Relaxed surfaces of Ag2HgSiSe2S2 (C2)

Miller indices refer to the conventional cell with roughly a = 13.1 Å, b = 5.8 Å, c = 5.8 Å, beta = 116.1°. A slab's termination, or an adsorbate's site, needn't be the most stable one. Unless it was free, the lattice is the bulk crystal's, which may come from another functional.

A (100) slab with H added as an adsorbate (4 Ag, 1 H, 2 Hg, 4 S, 4 Se and 2 Si atoms), relaxed in RPBE with the first 11 atoms held:
17
Lattice="5.8613 0 0 0 5.8801 0 0 0 26.3862" pbc="T T F"
Ag 0.078 0.09 7.092
Se 4.458 2.064 7.432
S 1.451 4.093 7.617
Hg 3.079 0.11 8.811
Si 0.092 3.072 8.97
S 1.195 1.706 10.226
Se 4.66 4.392 10.405
Ag 2.859 2.895 11.758
Ag 5.789 0.416 12.128
Se 1.729 4.799 13.481
S 4.125 1.605 13.66
H 0.879 4.168 14.562
Si 3.068 0.259 14.928
Hg 5.666 2.773 15.924
S 4.277 5.101 16.37
Se 1.75 1.013 16.697
Ag 2.833 3.249 16.863

A (100) slab with H added as an adsorbate (4 Ag, 1 H, 2 Hg, 4 S, 4 Se and 2 Si atoms), relaxed in RPBE with the first 11 atoms held:
17
Lattice="5.8613 0 0 0 5.8801 0 0 0 26.3862" pbc="T T F"
Ag 0.078 0.09 7.092
Se 4.458 2.064 7.432
S 1.451 4.093 7.617
Hg 3.079 0.11 8.811
Si 0.092 3.072 8.97
S 1.195 1.706 10.226
Se 4.66 4.392 10.405
Ag 2.859 2.895 11.758
Ag 5.789 0.416 12.128
Se 1.729 4.799 13.481
S 4.125 1.605 13.66
Si 3.04 0.289 14.889
Hg 0.386 3.497 15.274
S 4.297 5.333 16.406
H 5.316 2.662 16.475
Se 1.779 1.255 16.587
Ag 3.443 3.101 16.756

A (100) slab with H added as an adsorbate (4 Ag, 1 H, 2 Hg, 4 S, 4 Se and 2 Si atoms, net moment 0.3 μB), relaxed in RPBE with the first 11 atoms held:
17
Lattice="5.8613 0 0 0 5.8801 0 0 0 26.3862" pbc="T T F"
Ag 0.078 0.09 7.092
Se 4.458 2.064 7.432
S 1.451 4.093 7.617
Hg 3.079 0.11 8.811
Si 0.092 3.072 8.97
S 1.195 1.706 10.226
Se 4.66 4.392 10.405
Ag 2.859 2.895 11.758
Ag 5.789 0.416 12.128
Se 1.729 4.799 13.481
S 4.125 1.605 13.66
Si 3.089 0.236 14.889
Hg 0.446 3.461 15.253
S 4.368 5.174 16.341
H 5.707 2.415 16.407
Se 1.89 1.02 16.719
Ag 3.231 3.112 16.767

A (100) slab (4 Ag, 2 Hg, 4 S, 4 Se and 2 Si atoms), relaxed in RPBE with the first 11 atoms held:
16
Lattice="5.8613 0 0 0 5.8801 0 0 0 26.3862" pbc="T T F"
Ag 0.078 0.09 7.092
Se 4.458 2.064 7.432
S 1.451 4.093 7.617
Hg 3.079 0.11 8.811
Si 0.092 3.072 8.97
S 1.195 1.706 10.226
Se 4.66 4.392 10.405
Ag 2.859 2.895 11.758
Ag 5.789 0.416 12.128
Se 1.729 4.799 13.481
S 4.125 1.605 13.66
Si 3.022 0.24 14.916
Hg 0.15 3.204 15.071
S 4.383 5.096 16.266
Se 1.525 1.248 16.453
Ag 3.005 3.225 16.789
